Relaxed structures: amorphous SiO2/HfO2 with an oxide layer of 75% Ba and 25% Al

Each slab has the added oxide between SiO2 below and HfO2 above. Learned potentials melted, quenched and relaxed it. DFT then relaxed only its middle, for up to 12 steps.

A slab (Al2Ba6Hf24O105Si24), relaxed in r2SCAN:
161
Lattice="10.5 0 0 0 10.5 0 0 0 30" pbc="T T F"
O 7.487 4.775 5.475
O 4.785 4.361 5.584
O 6.222 2.207 5.747
O 2.153 3.563 5.944
O 9.976 4.324 5.908
O 9.567 6.902 5.94
Si 6.265 3.812 6.033
O 0.274 1.742 6.234
Si 8.825 5.439 6.238
O 1.538 8.068 6.16
O 9.984 9.557 6.329
O 6.051 10.086 6.307
O 8.296 1.01 6.401
Si 0.625 3.317 6.478
Si 3.409 4.463 6.467
O 2.889 5.972 6.489
O 4.306 8.141 6.564
Si 6.728 1.001 6.731
Si 10.488 8.053 6.678
Si 9.77 0.587 6.821
Si 2.859 7.511 6.928
Si 5.507 8.925 7.31
O 6.395 3.799 7.653
O 8.242 5.737 7.724
O 6.797 7.999 7.748
O 0.604 3.731 8.032
O 3.838 4.085 8.001
O 0.049 7.833 8.33
O 9.853 0.628 8.428
O 6.477 1.127 8.359
Si 7.15 6.618 8.541
O 2.609 7.785 8.512
O 4.895 9.647 8.628
Si 5.287 4.387 8.663
O 5.663 5.964 8.729
Si 5.501 0.436 9.434
Si 1.26 8.049 9.367
O 1.423 1.828 9.528
Si 0.759 3.32 9.555
Si 0.438 0.544 9.694
O 1.185 9.613 9.76
O 7.849 6.985 9.93
O 4.247 1.166 10.075
O 1.645 4.51 10.13
O 5.241 3.886 10.184
O 9.815 3.215 10.34
O 6.366 10.272 10.625
O 1.514 7.124 10.686
O 10.28 0.82 11.169
Si 1.895 5.602 11.279
O 8.477 9.221 11.323
Si 7.859 7.667 11.407
Ba 4.165 8.624 11.371
O 3.537 5.545 11.538
Si 9.485 2.215 11.587
Si 4.46 4.114 11.618
Si 3.719 1.276 11.69
O 7.989 1.545 11.703
O 3.392 2.889 11.825
Si 7.511 10.461 11.764
O 2.538 0.219 11.903
O 6.392 7.648 12.046
O 8.999 6.89 12.258
O 4.974 0.818 12.566
O 1.063 5.307 12.569
O 5.506 4.184 12.803
O 9.967 2.866 12.979
O 7.347 10.227 13.378
Ba 0.687 0.084 13.724
Al 0.22 4.357 13.757
Si 9.418 7.099 13.829
O 0.128 8.054 14.217
Ba 5.95 2.059 14.365
O 9.557 5.571 14.417
Ba 5.695 6.151 14.36
O 8.013 7.785 14.485
Si 7.147 9.165 14.631
O 2.7 1.19 14.763
O 5.617 8.822 14.892
O 1.292 3.996 15.065
O 4.448 3.785 15.789
Hf 2.618 2.694 15.925
O 7.78 10.087 15.862
Ba 3.558 9.52 16.288
O 6.58 5.529 16.723
Ba 0.361 6.119 16.792
O 10.263 10.236 16.936
O 1.055 2.181 17.125
Al 5.649 4.027 17.051
O 2.826 7.144 17.081
Si 8.775 9.699 17.103
O 3.715 1.488 17.256
O 6.519 2.499 17.367
O 8.476 8.131 17.451
Hf 7.25 6.718 18.244
O 8.386 0.048 18.523
Hf 0.336 1.173 18.53
O 4.885 4.661 18.515
O 1.901 5 18.565
O 8.678 5.423 18.606
Hf 3.51 6.295 18.654
O 5.317 7.371 18.674
O 1.865 10.162 18.66
O 5.231 10.187 18.666
Hf 6.651 1.29 18.95
Hf 3.471 0.974 19.11
O 10.088 2.869 19.46
O 1.972 2.099 19.732
O 4.935 2.088 19.864
O 10.395 8.079 19.869
O 3.198 7.752 20.049
O 7.269 7.96 20.015
O 7.274 2.81 20.057
Hf 1.547 3.991 20.191
Hf 8.77 4.21 20.164
Hf 5.303 8.853 20.166
Hf 5.393 3.962 20.331
Hf 1.609 8.996 20.289
Hf 8.795 9.224 20.287
O 10.476 0.014 20.675
O 3.486 4.889 20.707
O 6.923 5.243 20.714
O 6.926 10.41 20.715
O 10.497 5.126 20.804
O 3.539 10.202 20.767
O 1.729 3.944 22.377
O 5.232 3.941 22.375
O 8.727 3.943 22.374
O 1.734 9.194 22.381
O 5.227 9.192 22.375
O 8.729 9.192 22.378
O 1.729 1.222 22.573
O 5.227 1.22 22.574
O 8.729 1.219 22.571
O 1.73 6.472 22.572
O 5.23 6.47 22.569
O 8.73 6.471 22.572
Hf 3.478 0.107 22.863
Hf 6.977 0.108 22.86
Hf 10.479 0.109 22.862
Hf 3.479 5.357 22.858
Hf 6.979 5.357 22.858
Hf 10.479 5.359 22.859
Hf 1.729 2.695 23.962
Hf 5.229 2.695 23.962
Hf 8.728 2.695 23.959
Hf 1.731 7.943 23.964
Hf 5.23 7.944 23.96
Hf 8.73 7.944 23.963
O 3.48 3.99 24.333
O 6.979 3.992 24.336
O 10.476 3.991 24.333
O 3.482 9.239 24.339
O 6.976 9.241 24.334
O 10.478 9.24 24.337
O 3.477 1.548 24.388
O 6.979 1.549 24.384
O 10.478 1.55 24.386
O 3.481 6.796 24.384
O 6.98 6.798 24.384
O 10.48 6.798 24.386

A slab (Al2Ba6Hf24O105Si24), relaxed in r2SCAN:
161
Lattice="10.5 0 0 0 10.5 0 0 0 30" pbc="T T F"
O 8.751 1.072 5.486
O 0.899 1.515 5.602
O 9.747 3.645 5.693
O 7.981 8.925 5.763
O 6.188 0.344 5.963
O 3.649 1.097 6.017
O 9.071 6.394 5.97
Si 9.928 2.061 6.073
Si 7.746 10.481 6.203
O 7.373 4.471 6.342
Si 8.949 4.845 6.475
Si 2.13 1.106 6.601
Si 8.864 7.868 6.645
O 10.311 8.581 6.724
Si 5.07 1.144 6.816
O 5.533 2.681 6.982
O 1.906 10.106 7.178
Si 6.373 3.944 7.493
O 9.815 1.931 7.702
O 2.064 2.247 7.734
O 8.029 0.079 7.809
O 5.334 5.141 7.833
Si 0.784 9.171 7.861
O 9.45 4.824 8.032
O 8.181 7.773 8.13
O 4.922 0.519 8.316
O 1.421 7.861 8.546
Si 9.256 0.728 8.641
O 7.304 3.575 8.786
O 10.433 10.126 8.873
O 3.167 4.187 8.983
Si 4.35 5.271 9.102
Si 2.384 2.801 9.198
O 3.718 6.763 9.181
Si 8.417 4.617 9.295
Si 2.622 7.83 9.625
O 3.186 9.352 9.604
Si 4.048 0.224 9.674
Si 8.522 7.364 9.726
O 7.694 5.976 9.782
O 1.007 3.165 9.876
O 3.1 1.547 9.972
O 8.795 1.274 10.07
O 10.022 6.936 10.244
O 5.165 5.068 10.464
O 9.146 4.025 10.582
O 8.063 8.462 10.828
O 4.831 0.035 11.046
O 1.966 7.385 11.04
Si 0.127 3.705 11.079
Si 0.56 6.678 11.507
Si 9.108 1.409 11.644
O 0.767 5.029 11.722
O 10.454 2.319 11.952
Si 4.844 4.772 12.026
O 3.756 3.655 12.164
O 9.43 10.39 12.184
Si 8.176 9.261 12.255
O 6.934 10.256 12.315
O 7.912 2.189 12.379
Si 5.352 10.098 12.533
O 6.329 4.411 12.634
O 4.386 6.104 12.816
O 0.143 7.208 12.934
O 5.104 8.534 12.932
Ba 2.673 1.812 12.991
Si 7.369 3.429 13.299
O 4.727 0.541 13.626
O 8.272 8.466 13.637
Si 4.41 7.358 13.808
O 8.695 4.104 13.96
Ba 0.677 9.338 14.235
O 2.939 7.811 14.357
O 0.274 2.261 14.677
O 6.832 2.691 14.66
Ba 10.434 5.697 15.056
O 8.431 0.31 15.165
Hf 8.841 2.199 15.162
O 5.045 6.909 15.287
Al 8.108 9.095 15.303
O 2.603 0.783 15.55
Al 1.153 1.684 16.032
O 4.252 3.444 16.017
Ba 5.384 0.956 16.077
O 9.392 8.169 16.081
O 2.429 5.411 16.218
O 6.716 8.994 16.315
Ba 6.406 4.75 16.398
Hf 3.219 7.25 16.37
O 1.546 8.272 16.635
O 0.435 0.176 16.656
O 8.809 3.202 16.828
Si 3.025 4.018 16.834
O 1.657 3.09 16.979
O 4.071 9.093 17.143
Hf 2.361 10.198 17.282
Hf 5.864 8.095 17.808
Hf 10.274 8.53 17.869
O 7.086 6.587 18.239
O 4.175 6.732 18.185
O 3.024 1.2 18.355
O 7.387 1.318 18.401
O 3.412 4.168 18.432
O 0.119 6.725 18.469
O 0.116 1.599 18.742
Hf 8.813 2.694 18.789
O 1.302 9.513 19.005
Hf 1.806 2.739 19.2
O 10.397 3.992 19.278
O 9.181 9.491 19.325
O 7.446 4.046 19.4
O 6.138 9.188 19.374
Hf 3.59 5.627 19.999
Hf 7.133 0.303 20.073
Hf 0.37 5.676 20.149
Hf 7.278 5.815 20.09
Hf 0.088 0.22 20.167
Ba 3.708 9.69 20.186
O 2.076 4.323 20.469
O 8.894 1.427 20.649
O 5.403 6.391 20.638
O 2.13 6.857 20.561
O 5.559 1.206 20.694
O 1.807 1.373 20.698
O 9.041 6.502 20.693
O 0.231 0.178 22.32
O 3.733 0.174 22.318
O 7.237 0.172 22.319
O 0.239 5.429 22.325
O 3.731 5.422 22.323
O 7.232 5.423 22.32
O 0.234 2.706 22.511
O 3.734 2.7 22.515
O 7.236 2.699 22.514
O 3.734 7.948 22.517
O 7.236 7.949 22.515
O 0.236 7.955 22.514
Hf 1.982 1.588 22.801
Hf 5.484 1.586 22.802
Hf 8.986 1.587 22.804
Hf 1.984 6.836 22.809
Hf 5.484 6.835 22.806
Hf 8.986 6.838 22.805
Hf 0.235 4.172 23.906
Hf 3.733 4.171 23.906
Hf 7.235 4.17 23.904
Hf 0.235 9.425 23.904
Hf 3.735 9.422 23.903
Hf 7.236 9.422 23.904
O 1.983 0.217 24.273
O 5.484 0.215 24.275
O 8.983 0.215 24.279
O 1.982 3.023 24.33
O 5.485 3.023 24.328
O 8.986 3.023 24.332
O 1.984 5.466 24.285
O 5.483 5.464 24.278
O 8.982 5.465 24.276
O 1.984 8.276 24.333
O 5.485 8.274 24.329
O 8.986 8.274 24.331

A slab (Al2Ba6Hf24O105Si24), relaxed in r2SCAN:
161
Lattice="10.5 0 0 0 10.5 0 0 0 30" pbc="T T F"
O 8.5 3.417 5.189
O 6.526 1.433 5.707
Si 7.221 2.867 6.109
O 3.839 0.305 6.277
O 5.876 3.805 6.322
Si 9.366 3.855 6.578
Si 5.399 0.698 6.674
O 9.153 5.465 6.731
O 0.466 3.497 6.798
O 6.089 9.77 6.941
O 1.533 9.385 7.128
Si 2.679 0.043 7.425
O 3.312 3.668 7.422
O 8.234 2.994 7.461
O 7.688 7.738 7.519
Si 4.943 3.433 7.632
O 1.906 1.447 7.657
Si 1.785 3.06 7.724
O 5.182 1.82 7.864
Si 8.811 6.591 7.852
O 10.291 7.312 8.044
Si 6.584 8.789 8.109
Si 1.046 8.331 8.307
O 5.242 8.067 8.731
O 5.672 4.279 8.812
O 2.461 7.602 8.75
O 3.459 9.999 8.771
O 8.081 5.749 9.049
O 1.367 3.552 9.22
O 7.314 9.8 9.158
Si 3.756 8.474 9.303
O 0.505 9.265 9.521
Si 6.783 5.089 9.775
Si 7.253 0.001 10.629
O 7.195 1.602 10.708
Si 1.967 3.87 10.662
O 0.823 7.002 10.747
O 2.902 5.235 10.761
O 6.566 6.369 10.84
O 8.877 7.732 10.763
Si 10.404 8.317 10.789
O 7.069 4.006 10.91
O 3.902 8.381 10.908
O 2.7 2.567 11.222
O 8.711 10.288 11.295
O 5.907 10.043 11.437
O 0.82 4.522 11.628
Si 1.645 5.969 11.651
O 3.232 0.155 11.812
O 0.612 1 11.764
Si 7.448 2.755 11.791
Si 7.88 6.924 11.803
Si 4.421 9.562 11.956
Si 2.166 1.326 12.112
O 0.169 9.057 12.227
Si 9.916 0.045 12.362
O 8.932 3.08 12.406
O 8.772 5.716 12.485
Ba 4.785 6.354 12.876
O 7.176 7.754 12.944
O 2.19 6.574 12.978
O 6.485 2.548 13.096
Si 9.166 4.414 13.378
O 4.479 8.96 13.422
O 2.206 1.699 13.652
O 9.337 0.329 13.797
O 0.024 4.519 14.228
Ba 1.866 8.647 14.393
O 7.995 4.132 14.538
Si 6.585 3.289 14.577
O 5.331 4.336 14.659
Ba 6.904 9.71 14.66
Si 2.346 1.55 15.267
O 2.951 5.268 15.292
Al 1.35 4.512 15.41
O 3.917 1.451 15.558
O 1.49 0.302 15.798
O 6.629 2.276 15.831
O 1.637 2.86 15.874
Si 4.428 5.031 15.896
Ba 9.642 1.641 15.956
O 5.175 6.463 16.181
O 0.607 7.82 16.341
O 8.489 10.003 16.702
O 8.043 6.439 16.9
O 0.576 4.945 16.952
O 4.519 4.021 17.14
Hf 4.979 1.7 17.201
Hf 9.989 6.671 17.303
Al 6.391 6.739 17.421
O 5.783 10.41 17.384
Ba 1.226 9.744 18.189
O 3.608 0.727 18.505
Ba 8.099 4.086 18.515
Hf 8.078 9.577 18.522
O 6.42 8.098 18.618
O 10.306 2.759 18.669
O 6.066 5.611 18.731
O 9.54 8.099 18.718
O 5.91 2.691 18.83
O 2.906 3.087 18.927
Hf 1.204 4.195 18.879
O 3.339 8.41 18.862
O 2.726 5.611 19.225
O 10.406 5.732 19.225
Hf 4.857 9.717 19.184
O 9.404 0.32 19.296
Hf 4.473 4.429 19.318
O 6.774 0.038 19.773
Hf 2.958 1.705 20.441
Hf 10.11 1.755 20.439
Hf 3.074 7.216 20.429
O 1.318 0.647 20.48
O 8.109 5.824 20.54
Hf 6.452 6.93 20.498
Hf 9.698 7.132 20.539
Hf 6.297 1.736 20.589
O 4.564 0.543 20.801
O 8.168 2.638 20.817
O 4.696 5.858 20.789
O 1.137 3.289 20.883
O 1.165 7.923 20.857
O 4.812 8.392 20.932
O 8.098 8.365 20.947
O 4.642 3.151 20.967
O 2.921 1.932 22.611
O 6.418 1.936 22.614
O 9.924 1.939 22.61
O 2.923 7.184 22.602
O 6.422 7.187 22.607
O 9.922 7.189 22.61
O 2.922 4.458 22.798
O 6.424 4.462 22.801
O 9.921 4.466 22.808
O 2.924 9.71 22.805
O 6.424 9.715 22.799
O 9.924 9.716 22.797
Hf 1.169 3.347 23.093
Hf 4.672 3.343 23.092
Hf 8.173 3.35 23.095
Hf 1.173 8.598 23.089
Hf 4.674 8.597 23.089
Hf 8.174 8.598 23.089
Hf 2.923 0.681 24.195
Hf 6.424 0.68 24.195
Hf 9.924 0.682 24.191
Hf 2.924 5.931 24.186
Hf 6.423 5.934 24.19
Hf 9.923 5.936 24.195
O 1.169 1.974 24.567
O 4.668 1.976 24.571
O 8.175 1.974 24.565
O 1.175 4.785 24.619
O 4.673 4.785 24.613
O 8.171 4.786 24.624
O 1.175 7.226 24.561
O 4.672 7.226 24.56
O 8.172 7.228 24.563
O 1.171 10.032 24.618
O 4.676 10.034 24.616
O 8.174 10.033 24.617

A slab (Al2Ba6Hf24O105Si24), relaxed in r2SCAN:
161
Lattice="10.5 0 0 0 10.5 0 0 0 29" pbc="T T F"
O 1.021 2.878 5.113
O 8.848 3.365 5.093
O 9.662 0.844 5.243
O 8.934 8.699 5.24
O 3.728 3.622 5.278
O 1.872 5.429 5.299
O 8.555 5.945 5.322
O 5.6 1.878 5.581
Si 10.038 2.383 5.633
O 6.349 4.383 5.574
Si 2.183 3.877 5.708
Si 7.954 4.515 5.839
O 3.03 7.819 5.927
Si 5.149 3.364 6.026
Si 9.135 7.288 6.042
Si 8.817 10.15 5.975
O 4.617 9.996 6.095
O 7.244 10.468 6.092
O 0.26 7.228 6.219
Si 1.817 6.752 6.255
Si 5.798 0.552 6.471
Si 4.233 8.568 6.762
O 5.679 7.827 6.957
O 10.024 2.492 7.26
O 2.139 3.711 7.329
O 8.223 7.359 7.4
O 8.171 4.303 7.454
O 9.385 9.998 7.476
O 4.959 3.397 7.654
O 2.187 6.271 7.766
O 5.723 0.973 8.053
Si 6.803 7.678 8.126
Si 9.48 3.697 8.202
O 0.044 4.913 8.305
O 3.749 8.803 8.276
O 1.15 9.013 8.273
Si 1.66 4.864 8.361
Si 5.438 2.354 8.837
Si 10.202 9.527 8.757
O 6.96 9.117 8.869
Si 2.514 9.35 9.086
O 6.397 6.683 9.349
O 2.362 0.407 9.613
O 10.356 0.364 9.67
O 6.809 2.563 9.713
O 9.381 3.146 9.695
O 9.35 8.614 9.786
O 2.092 4.718 9.869
O 4.332 2.128 10.017
Si 7.848 9.191 10.219
O 2.689 8.539 10.487
Si 1.075 0.742 10.612
O 7.794 0.213 10.714
Si 7.313 1.724 11.028
Si 6.488 6.777 11.014
Si 9.847 3.118 11.245
O 0.705 2.132 11.324
O 7.351 8.168 11.339
Si 4.461 1.725 11.578
Ba 1.185 6.215 11.552
O 7.116 5.522 11.686
O 5.04 7.22 11.682
Si 2.848 9.43 11.835
O 3.883 0.197 11.946
O 8.513 2.38 11.899
O 1.381 10.205 11.895
O 6.015 1.629 12.02
O 10.092 4.435 12.055
O 3.652 2.809 12.478
O 3.455 5.591 12.919
O 3.05 8.294 12.961
Si 4.239 7.059 13.079
Si 3.936 4.116 13.496
Ba 8.107 4.849 13.819
O 5.441 4.108 13.96
Ba 1.854 1.141 14.175
O 4.882 7.281 14.498
O 2.881 3.737 14.723
O 10.394 2.949 14.82
O 0.93 5.969 14.807
O 10.345 10.429 15.153
Hf 1.142 4.323 15.598
Ba 5.771 9.46 15.581
O 3.561 0.429 15.826
O 8.586 7.669 15.828
Al 9.358 9.243 15.967
Hf 9.562 1.639 16.102
Ba 5.264 2.788 16.105
O 8.031 3.189 16.204
O 8.12 0.025 16.251
Ba 2.903 7.016 16.746
O 0.776 1.778 17.2
O 1.718 4.712 17.496
O 1.595 9.083 17.465
O 9.623 5.33 17.614
O 4.308 9.038 17.647
Hf 2.926 0.057 17.696
O 6.155 0.944 17.693
O 4.25 4.801 17.742
Hf 8.469 7.105 17.795
O 9.543 8.995 17.768
O 8.938 1.807 18.13
O 3.599 2.065 18.058
Hf 8.205 3.837 18.094
O 7.056 5.672 18.151
O 6.997 8.529 18.22
Hf 7.917 10.472 18.41
Al 2.945 3.678 18.489
O 6.532 3.356 19.079
O 1.452 7.017 19.219
Hf 0.517 8.862 19.218
Hf 0.262 1.794 19.278
Hf 5.405 5.187 19.284
Hf 0.439 5.308 19.266
O 1.482 0.211 19.375
Hf 5.298 1.696 19.36
Hf 5.355 8.916 19.356
O 1.488 3.466 19.552
O 4.07 0.02 19.739
O 9.44 3.692 19.738
O 4.625 7.038 19.713
O 9.409 7.075 19.654
O 9.471 0.017 19.815
O 6.632 0.059 19.924
O 4.149 3.611 19.906
O 0.121 1.809 21.439
O 0.122 5.304 21.442
O 0.122 8.809 21.441
O 5.374 1.812 21.458
O 5.372 5.31 21.457
O 5.375 8.806 21.457
O 2.846 1.808 21.645
O 8.093 1.805 21.642
O 2.848 5.304 21.648
O 8.092 5.306 21.636
O 2.849 8.809 21.647
O 8.094 8.805 21.633
Hf 3.962 0.059 21.94
Hf 9.21 0.055 21.919
Hf 3.964 3.556 21.944
Hf 9.21 3.556 21.921
Hf 3.965 7.057 21.941
Hf 9.212 7.056 21.92
Hf 1.369 1.805 23.029
Hf 6.629 1.804 23.04
Hf 1.373 5.303 23.03
Hf 6.629 5.305 23.037
Hf 1.373 8.806 23.028
Hf 6.631 8.803 23.035
O 0.077 0.061 23.394
O 5.333 0.059 23.412
O 0.079 3.555 23.395
O 5.335 3.56 23.417
O 0.08 7.057 23.395
O 5.333 7.057 23.417
O 7.777 0.05 23.454
O 2.519 0.056 23.461
O 2.521 3.553 23.465
O 7.777 3.557 23.453
O 2.52 7.056 23.457
O 7.778 7.056 23.451

A slab (Al2Ba6Hf24O105Si24), relaxed in r2SCAN:
161
Lattice="10.5 0 0 0 10.5 0 0 0 30" pbc="T T F"
O 0.058 4.29 5.397
O 0.013 8.662 5.389
O 9.067 2.102 5.505
O 8.322 10.027 5.468
O 1.52 6.485 5.64
O 8.272 7.332 5.662
O 2.578 8.879 5.729
O 6.614 1.457 5.786
O 2.605 4.09 5.762
O 8.034 4.657 5.859
Si 9.034 8.709 6.038
Si 8.101 0.973 6.141
Si 9.26 3.594 6.066
Si 1.323 4.971 6.136
Si 1.286 8.006 6.117
O 4.25 2.17 6.246
O 4.821 10.1 6.152
O 4.728 7.453 6.283
Si 5.319 1.043 6.642
O 4.949 4.838 6.584
Si 3.943 8.838 6.579
Si 3.852 3.66 6.674
Si 8.076 6.075 6.666
Si 5.199 6.271 7.289
O 6.773 6.34 7.55
O 9.481 3.463 7.683
O 9.29 6.03 7.747
O 1.049 8.034 7.73
O 9.126 8.83 7.663
O 8.233 0.871 7.764
O 1.112 4.947 7.765
O 5.707 0.946 8.232
O 3.523 3.583 8.234
O 3.565 8.89 8.158
Si 10.117 4.784 8.387
O 4.507 6.543 8.736
Si 10.39 8.672 8.665
Si 7.152 0.854 8.983
O 1.491 1.993 9.011
O 0.299 10.158 9.045
Si 3.989 7.96 9.436
Si 2.774 2.927 9.494
O 7.344 2.216 9.881
Si 0.759 0.887 9.966
O 10.005 4.79 9.976
O 9.997 7.803 9.97
O 7.258 10.121 10.05
O 3.83 2.041 10.308
O 2.514 8.001 10.26
O 2.291 4.154 10.482
O 5.074 8.243 10.534
O 10.121 1.557 10.812
O 1.763 0.049 11.08
Si 2.154 9.01 11.447
Si 7.371 2.557 11.457
Si 9.749 4.73 11.543
Si 9.832 7.871 11.554
Si 7.405 10.003 11.654
Al 4.335 2.315 11.915
O 5.935 3.123 11.941
O 8.484 3.733 11.889
O 8.696 8.994 11.994
Si 2.205 4.402 12.108
Ba 5.332 6.135 12.097
O 9.44 6.335 12.057
O 7.673 1.063 12.21
O 0.755 8.413 12.229
O 0.531 4.284 12.433
O 2.806 5.777 12.614
O 3.327 9.068 12.604
O 6.212 9.404 12.594
O 2.991 3.116 12.762
O 4.534 0.899 12.892
Ba 10.279 0.952 13.138
Si 4.717 9.839 13.172
O 6.826 5.723 14.213
O 4.667 9.535 14.747
Ba 9.149 5.588 15.011
Ba 2.199 8.342 14.996
O 0.905 1.873 15.146
Ba 3.441 1.769 15.24
O 4.567 4.083 15.214
Al 6.151 4.774 15.472
O 9.557 10.264 15.537
O 7.461 3.699 16.023
Ba 7.181 9.492 16.167
O 2.353 6.449 16.427
Hf 0.151 0.936 16.601
O 8.041 7.162 16.619
Hf 3.584 5.025 16.71
O 1.903 10.215 16.781
O 5.61 5.607 17.031
O 2.511 3.373 17.102
O 9.319 2.335 17.337
Si 7.938 3.169 17.499
O 6.806 2.094 18.072
Hf 7.075 6.579 18.174
O 8.122 4.562 18.389
O 6.3 8.47 18.453
O 1.171 1.365 18.637
O 0.845 8.315 18.6
O 3.311 5.211 18.723
Hf 2.269 9.993 18.714
O 4.049 0.543 18.949
Hf 1.582 3.46 18.875
O 0.617 5.229 18.86
O 3.431 8.323 19.158
O 9.288 10.124 19.183
Hf 1.945 6.76 19.289
O 8.668 6.89 19.537
Hf 5.689 1.411 19.561
O 10.273 3.093 19.871
O 5.655 6.485 19.951
Hf 10.183 1.101 20.146
Hf 9.855 8.399 20.073
Hf 5.214 8.504 20.149
Hf 9.382 4.963 20.251
Hf 4.423 4.919 20.381
O 5.314 3.094 20.457
O 1.163 10.036 20.546
O 2.642 3.482 20.574
O 6.339 10.311 20.56
O 0.624 6.99 20.831
O 7.918 3.723 20.9
O 3.033 6.242 21.062
O 8.802 0.943 21.669
O 3.844 9.239 21.82
O 0.811 1.515 21.911
O 0.437 4.677 21.977
O 8.764 5.821 22.08
O 8.937 8.652 22.136
O 5.348 5.035 22.196
O 6.252 8.409 22.277
Hf 1.855 3.204 22.442
Hf 6.839 3.517 22.463
Hf 7.281 10.255 22.545
Hf 2.141 10.359 22.477
O 6.144 1.595 22.617
Hf 1.747 6.465 22.699
O 1.289 8.434 22.813
O 3.168 1.754 22.969
Hf 7.419 6.938 23.224
Hf 9.839 1.44 23.387
O 2.783 4.66 23.448
O 8.472 2.935 23.509
Hf 9.627 4.748 23.605
Hf 4.627 8.575 23.68
Hf 10.012 8.718 23.846
O 7.349 5.011 23.911
O 3.33 6.988 23.906
O 0.435 3.128 24.03
Hf 4.637 5.248 24.011
O 0.66 10.49 23.998
Hf 4.754 1.345 24.05
O 0.211 6.408 24.09
O 8.661 10.396 24.053
O 3.432 10.137 24.21
O 5.945 10.156 24.171
O 5.716 6.961 24.444
O 5.085 3.295 24.525
O 8.478 7.696 24.617

A slab (Al2Ba6Hf24O105Si24), relaxed in r2SCAN:
161
Lattice="10.5 0 0 0 10.5 0 0 0 29" pbc="T T F"
O 4.976 3.59 5.126
O 7.311 4.863 5.177
O 5.118 6.359 5.186
O 6.064 8.851 5.238
O 5.819 0.955 5.327
O 8.697 2.614 5.432
O 8.28 0.032 5.458
O 0.345 1.408 5.504
O 3.318 1.573 5.604
Si 5.746 4.946 5.642
O 3.46 8.271 5.841
Si 4.845 2.131 5.878
O 9.864 5.05 5.935
Si 5.002 7.804 5.915
Si 6.719 10.214 5.862
Si 9.296 1.217 6.008
Si 8.514 4.124 5.989
Si 1.825 1.175 6.182
O 1.703 10.051 6.187
O 1.164 7.209 6.393
Si 2.095 8.552 6.668
Si 0.31 5.913 6.967
O 5.679 4.941 7.275
O 5.481 2.404 7.388
O 1.847 2.175 7.47
O 7.958 3.794 7.486
O 5.318 7.782 7.515
O 6.62 9.999 7.5
O 9.252 0.925 7.637
O 1.253 4.799 7.699
Si 6.4 3.652 7.959
O 9.771 6.56 7.992
O 2.117 8.838 8.266
Si 1.799 3.466 8.448
Si 5.643 9.071 8.449
O 8.858 8.914 8.666
O 4.357 10.012 8.767
Si 8.93 0.003 8.958
Si 9.009 7.37 9.131
O 3.125 3.982 9.244
O 7.647 6.49 9.255
Si 2.949 9.604 9.447
O 6.689 3.899 9.537
O 0.889 2.781 9.645
O 10.222 0.314 9.864
O 5.86 8.395 9.929
O 7.644 0.295 9.989
O 2.252 0.457 10.033
O 4.083 6.269 10.1
Si 7.684 5.138 10.189
O 1.404 5.749 10.236
Si 0.897 1.31 10.31
O 9.299 4.795 10.363
Si 2.923 5.155 10.425
O 9.839 7.317 10.531
O 3.309 8.632 10.692
Si 4.683 7.63 10.826
Si 10.437 5.83 10.996
Si 7.695 0.661 11.582
O 6.974 5.404 11.557
O 8.423 2.153 11.663
O 0.61 1.579 11.916
Ba 5.433 3.389 11.879
O 3.084 4.582 11.908
O 4.964 7.432 12.364
O 6.34 0.662 12.453
O 8.939 10.47 12.47
Si 9.62 1.51 12.605
O 0.176 5.757 12.559
Ba 2.365 7.385 13.151
Ba 7.234 6.477 13.724
O 4.636 2.046 13.935
Ba 1.329 3.715 13.874
O 6.922 3.899 13.948
Si 5.76 0.929 14.078
O 9.679 2.036 14.089
O 5.126 10 14.504
O 6.958 1.261 15.142
O 2.67 5.747 15.078
O 9.674 4.626 15.186
Hf 8.164 3.205 15.281
O 0.569 7.431 15.427
Ba 9.78 9.906 15.386
Ba 4.695 3.975 15.674
O 5.937 7.829 15.725
O 3.349 8.474 15.658
O 1.389 0.709 15.774
Si 4.859 9.036 15.763
Al 9.99 6.132 15.979
O 8.482 6.933 16.36
O 7.121 4.303 16.496
Hf 2.258 7.03 16.539
O 8.409 2.049 17.232
O 5.176 9.775 17.24
O 2.95 2.664 17.539
O 0.448 5.817 17.509
Hf 7.052 7.628 17.477
O 7.914 9.54 17.506
Hf 1.46 0.916 17.649
O 3.172 5.486 17.552
O 0.398 2.665 17.715
O 0.249 9.701 17.686
Hf 6.919 0.824 17.835
O 5.755 2.603 17.831
O 5.921 5.947 17.922
Hf 1.737 4.168 18.219
Al 6.723 4.28 18.208
O 3.207 7.833 18.442
O 3.055 0.547 18.95
O 8.338 4.347 18.98
Hf 9.413 2.473 19.088
O 8.304 7.537 19.081
Hf 4.239 9.431 19.145
Hf 9.464 9.479 19.137
Hf 4.229 2.428 19.161
Hf 4.336 6.04 19.164
Hf 9.664 6.072 19.239
O 8.21 0.78 19.384
O 5.556 0.666 19.547
O 0.241 0.835 19.614
O 5.507 7.829 19.622
O 3.064 4.169 19.667
O 5.572 4.236 19.654
O 0.301 4.288 19.692
O 0.239 7.75 19.683
O 4.369 2.504 21.288
O 9.62 2.5 21.287
O 4.371 5.997 21.282
O 9.618 6.002 21.282
O 4.369 9.513 21.28
O 9.617 9.512 21.279
O 1.644 2.502 21.486
O 6.894 2.499 21.476
O 1.641 5.999 21.48
O 6.892 5.995 21.483
O 1.642 9.503 21.476
O 6.891 9.498 21.48
Hf 5.775 0.749 21.768
Hf 0.525 0.752 21.771
Hf 0.528 4.248 21.774
Hf 5.776 4.245 21.773
Hf 5.781 7.747 21.77
Hf 0.529 7.752 21.766
Hf 3.112 2.5 22.873
Hf 8.359 2.496 22.869
Hf 3.114 5.999 22.865
Hf 8.364 5.996 22.868
Hf 3.113 9.504 22.863
Hf 8.364 9.501 22.865
O 9.651 0.748 23.243
O 4.402 0.752 23.242
O 4.404 4.251 23.246
O 9.651 4.251 23.242
O 4.405 7.753 23.235
O 9.656 7.753 23.235
O 1.96 0.749 23.297
O 7.208 0.749 23.294
O 7.211 4.244 23.298
O 1.963 4.253 23.3
O 7.217 7.747 23.294
O 1.967 7.752 23.288
